Relaxed structures from a DFT study of a free-standing (001) film of 12 cation layers cut from tetragonal (P42/nmc) Hf0.5Zr0.5O2; indexed on a 3.6 × 3.6 × 5.2 Å cell, Hf and Zr in alternate planes, bare

They can include metastable forms, forms that only their symmetry keeps from distorting, and reference structures, such as a clean host or a free molecule. Many lattices were held, and may come from another functional. Learned potentials proposed many of the starting structures, and made any amorphous part.

A bulk crystal (Hf0.5Zr0.5O2), relaxed in r2SCAN+rVV10 with the lattice free:
{"group": "Pban", "origin": 2, "cell": {"a": 5.063, "b": 5.181, "c": 5.063}, "sites": [["Hf", "2b", 0.25, 0.75, 0], ["O", "8m", 0.0021, 0.5497, 0.2488], ["Zr", "2d", 0.25, 0.25, 0.5]]}

A film (12 Hf, 48 O and 12 Zr atoms), relaxed in r2SCAN+rVV10:
72
Lattice="5.0628 0 0 0 5.0632 0 0 0 44.5" pbc="T T F"
O 1.227 1.297 6.996
O 3.797 3.785 6.996
Zr 2.512 0.01 7.885
Hf 5.043 2.542 7.986
O 3.755 1.256 8.87
O 1.27 3.827 8.872
O 1.192 1.314 9.599
O 3.834 3.768 9.6
Hf 5.046 0.008 10.578
Zr 2.514 2.54 10.562
O 3.772 1.259 11.568
O 1.253 3.817 11.57
O 1.233 1.276 12.169
O 3.794 3.8 12.169
Zr 2.517 0.01 13.175
Hf 5.049 2.542 13.182
O 3.79 1.284 14.2
O 1.244 3.8 14.2
O 1.245 1.269 14.749
O 3.788 3.817 14.749
Hf 5.042 0.017 15.773
Zr 2.511 2.548 15.775
O 3.784 1.273 16.805
O 1.24 3.823 16.805
O 1.239 1.293 17.333
O 3.783 3.805 17.333
Zr 2.512 0.018 18.363
Hf 5.043 2.55 18.367
O 3.782 1.293 19.4
O 1.241 3.807 19.4
O 1.237 1.277 19.92
O 3.785 3.824 19.92
Hf 5.043 0.018 20.956
Zr 2.512 2.55 20.953
O 3.784 1.276 21.99
O 1.24 3.823 21.991
O 1.24 1.292 22.509
O 3.785 3.808 22.509
Zr 2.513 0.019 23.546
Hf 5.045 2.551 23.543
O 3.786 1.294 24.58
O 1.238 3.81 24.58
O 1.241 1.278 25.1
O 3.782 3.827 25.1
Hf 5.043 0.021 26.132
Zr 2.511 2.553 26.137
O 3.785 1.278 27.167
O 1.239 3.829 27.167
O 1.24 1.297 27.695
O 3.783 3.809 27.695
Zr 2.509 0.02 28.725
Hf 5.04 2.551 28.727
O 3.784 1.289 29.751
O 1.242 3.805 29.751
O 1.24 1.273 30.3
O 3.786 3.82 30.3
Hf 5.042 0.017 31.318
Zr 2.51 2.549 31.325
O 3.791 1.28 32.331
O 1.23 3.818 32.331
O 1.25 1.297 32.93
O 3.768 3.803 32.932
Zr 2.51 0.018 33.939
Hf 5.042 2.549 33.922
O 3.818 1.259 34.901
O 1.177 3.867 34.9
O 1.253 1.319 35.627
O 3.737 3.812 35.631
Hf 5.029 0.031 36.514
Zr 2.498 2.562 36.615
O 3.783 1.276 37.504
O 1.213 3.851 37.503
